Relaxed structures: P-3m1 Sb2Te(0001) on Fm-3m Au(111)

4 cells of Sb2Te(0001) on 9 of Au(111), with [1-210] along [10-1]; the film is strained by +1.1% and +1.1% in the plane and −1.4% along its normal. The learned potential PET-MAD placed the film on the substrate, for up to three pairs of terminations. DFT then relaxed up to 6 Å on each side of the interface, with the rest of the substrate held and the rest of the film rigid, and the same atoms of each slab alone.

The interface (45 Au, 24 Sb and 12 Te atoms), relaxed in r2SCAN+rVV10:
81
Lattice="8.722 0 0 -4.361 7.5535 0 0 0 40.32" pbc="T T F"
Au 0.001 1.676 6.704
Au 2.909 1.676 6.704
Au 5.816 1.676 6.704
Au -1.452 4.194 6.704
Au 1.455 4.194 6.704
Au 4.362 4.194 6.704
Au -2.906 6.712 6.704
Au 0.001 6.712 6.704
Au 2.909 6.712 6.704
Au 1.454 2.514 9.132
Au 4.361 2.514 9.132
Au 7.269 2.514 9.132
Au 0 5.032 9.132
Au 2.907 5.032 9.132
Au 5.815 5.032 9.132
Au -1.454 7.55 9.132
Au 1.454 7.55 9.132
Au 4.361 7.55 9.132
Au 1.454 0.839 11.503
Au 4.361 0.839 11.503
Au 7.268 0.839 11.503
Au 0 3.357 11.503
Au 2.907 3.357 11.503
Au 5.815 3.357 11.503
Au -1.454 5.875 11.503
Au 1.454 5.875 11.503
Au 4.361 5.875 11.503
Au 0.024 1.659 13.824
Au 2.934 1.661 13.821
Au 5.838 1.665 13.838
Au 1.481 4.183 13.823
Au 0.022 6.698 13.837
Au 2.947 6.689 13.838
Au -1.428 4.179 13.864
Au 4.385 4.173 13.87
Au -2.877 6.701 13.87
Au -1.423 2.499 16.227
Au 1.494 2.49 16.168
Au 4.417 2.482 16.245
Au -2.871 5.007 16.244
Au 0.025 5.011 16.225
Au 2.954 5.003 16.249
Au -4.313 7.52 16.248
Au -1.401 7.512 16.242
Au 1.516 7.513 16.185
Sb 3.572 1.27 18.675
Sb 7.943 1.252 18.675
Sb 1.411 5.042 18.676
Sb 5.767 5.038 18.909
Sb 5.763 0.002 20.188
Sb 1.413 0.033 20.307
Sb -0.732 3.753 20.296
Sb 3.563 3.756 20.308
Sb 5.832 2.489 22.527
Sb -0.717 6.252 22.527
Sb 3.654 6.255 22.524
Sb 1.47 2.481 22.571
Sb -0.702 1.217 24.059
Sb 3.659 1.217 24.059
Sb -2.883 4.994 24.059
Sb 1.478 4.994 24.059
Te -0.702 3.735 26.574
Te 3.659 3.735 26.574
Te -2.883 7.511 26.574
Te 1.478 7.511 26.574
Sb 1.478 2.476 28.241
Sb 5.839 2.476 28.241
Sb -0.702 6.253 28.241
Sb 3.659 6.253 28.241
Te -0.703 1.218 30.14
Te 3.658 1.218 30.14
Te -2.884 4.995 30.14
Te 1.477 4.995 30.14
Sb -0.704 3.741 32.086
Sb 3.657 3.741 32.086
Sb -2.885 7.517 32.086
Sb 1.476 7.517 32.086
Te 1.478 2.477 33.743
Te 5.839 2.477 33.743
Te -0.703 6.254 33.743
Te 3.658 6.254 33.743

The strained slab of P-3m1 Sb2Te(0001) alone (24 Sb and 12 Te atoms), relaxed in r2SCAN+rVV10:
36
Lattice="8.722 0 0 -4.361 7.5535 0 0 0 28" pbc="T T F"
Sb 3.534 1.281 6.467
Sb 7.896 1.281 6.467
Sb 1.354 5.057 6.466
Sb 5.715 5.058 6.467
Sb 1.357 0.02 7.977
Sb 5.719 0.02 7.977
Sb -0.823 3.797 7.977
Sb 3.538 3.797 7.977
Sb 1.392 2.515 10.293
Sb 5.753 2.515 10.293
Sb -0.789 6.291 10.293
Sb 3.572 6.291 10.293
Sb 3.577 1.253 11.794
Sb 7.938 1.253 11.794
Sb 1.397 5.03 11.794
Sb 5.758 5.03 11.794
Te -0.784 3.771 14.309
Te 3.577 3.771 14.309
Te -2.964 7.547 14.309
Te 1.397 7.547 14.309
Sb 1.397 2.512 15.976
Sb 5.758 2.512 15.976
Sb -0.784 6.288 15.976
Sb 3.577 6.288 15.976
Te 3.576 1.254 17.875
Te 7.937 1.254 17.875
Te 1.396 5.031 17.875
Te 5.757 5.031 17.875
Sb 1.395 0 19.82
Sb 5.756 0 19.82
Sb -0.785 3.777 19.82
Sb 3.576 3.777 19.82
Te 1.397 2.513 21.477
Te 5.758 2.513 21.477
Te -0.784 6.29 21.477
Te 3.577 6.29 21.477

The interface (45 Au, 24 Sb and 12 Te atoms), relaxed in r2SCAN+rVV10:
81
Lattice="8.722 0 0 -4.361 7.5535 0 0 0 40.32" pbc="T T F"
Au 0.001 1.676 6.605
Au 2.909 1.676 6.605
Au 5.816 1.676 6.605
Au -1.452 4.194 6.605
Au 1.455 4.194 6.605
Au 4.362 4.194 6.605
Au -2.906 6.712 6.605
Au 0.001 6.712 6.605
Au 2.909 6.712 6.605
Au 1.454 2.514 9.033
Au 4.361 2.514 9.033
Au 7.269 2.514 9.033
Au 0 5.032 9.033
Au 2.907 5.032 9.033
Au 5.815 5.032 9.033
Au -1.454 7.55 9.033
Au 1.454 7.55 9.033
Au 4.361 7.55 9.033
Au 1.454 0.839 11.404
Au 4.361 0.839 11.404
Au 7.268 0.839 11.404
Au 0 3.357 11.404
Au 2.907 3.357 11.404
Au 5.815 3.357 11.404
Au -1.454 5.875 11.404
Au 1.454 5.875 11.404
Au 4.361 5.875 11.404
Au 0.026 1.658 13.731
Au 2.941 1.66 13.73
Au 5.843 1.669 13.74
Au 1.485 4.185 13.731
Au 0.023 6.695 13.74
Au 2.953 6.688 13.737
Au -1.42 4.177 13.767
Au 4.392 4.172 13.767
Au -2.87 6.7 13.767
Au -1.418 2.499 16.133
Au 1.498 2.493 16.062
Au 4.421 2.493 16.145
Au -2.859 5.008 16.143
Au 0.033 5.014 16.133
Au 2.972 5.008 16.135
Au -4.304 7.511 16.135
Au -1.402 7.514 16.145
Au 1.515 7.518 16.066
Te 3.646 1.246 18.679
Te -0.703 1.25 18.67
Te 1.468 5.01 18.67
Te -2.889 5.019 18.893
Sb 1.486 7.528 20.33
Sb -0.673 3.739 20.482
Sb 3.658 3.737 20.502
Sb -2.866 7.543 20.501
Te 1.473 2.501 22.443
Te 5.833 2.498 22.395
Te -0.705 6.28 22.394
Te 3.654 6.277 22.399
Sb -0.702 1.238 24.349
Sb 3.659 1.238 24.349
Sb -2.883 5.015 24.349
Sb 1.478 5.015 24.349
Te -0.702 3.756 26.016
Te 3.659 3.756 26.016
Te -2.883 7.533 26.016
Te 1.478 7.533 26.016
Sb 1.478 2.497 28.531
Sb 5.839 2.497 28.531
Sb -0.702 6.274 28.531
Sb 3.659 6.274 28.531
Sb -0.702 1.234 30.022
Sb 3.659 1.234 30.022
Sb -2.882 5.011 30.022
Sb 1.479 5.011 30.022
Sb -0.706 3.766 32.307
Sb 3.655 3.766 32.307
Sb -2.887 7.543 32.307
Sb 1.474 7.543 32.307
Sb 1.478 2.504 33.802
Sb 5.839 2.504 33.802
Sb -0.702 6.28 33.802
Sb 3.659 6.28 33.802

The strained slab of P-3m1 Sb2Te(0001) alone (24 Sb and 12 Te atoms), relaxed in r2SCAN+rVV10:
36
Lattice="8.722 0 0 -4.361 7.5535 0 0 0 28" pbc="T T F"
Te 3.636 1.251 6.494
Te 7.997 1.251 6.494
Te 1.456 5.028 6.494
Te 5.817 5.028 6.494
Sb -0.695 3.751 8.144
Sb 3.666 3.751 8.144
Sb -2.875 7.528 8.144
Sb 1.486 7.528 8.144
Te 1.456 2.508 10.089
Te 5.817 2.508 10.089
Te -0.725 6.285 10.089
Te 3.636 6.285 10.089
Sb -0.709 1.239 12.024
Sb 3.652 1.239 12.024
Sb -2.89 5.016 12.024
Sb 1.471 5.016 12.024
Te -0.709 3.757 13.691
Te 3.652 3.757 13.691
Te -2.89 7.534 13.691
Te 1.471 7.534 13.691
Sb 1.471 2.498 16.206
Sb 5.832 2.498 16.206
Sb -0.709 6.275 16.206
Sb 3.652 6.275 16.206
Sb -0.709 1.235 17.697
Sb 3.652 1.235 17.697
Sb -2.889 5.011 17.697
Sb 1.472 5.011 17.697
Sb -0.713 3.766 19.982
Sb 3.648 3.766 19.982
Sb -2.894 7.543 19.982
Sb 1.467 7.543 19.982
Sb 1.471 2.504 21.476
Sb 5.832 2.504 21.476
Sb -0.709 6.281 21.476
Sb 3.652 6.281 21.476
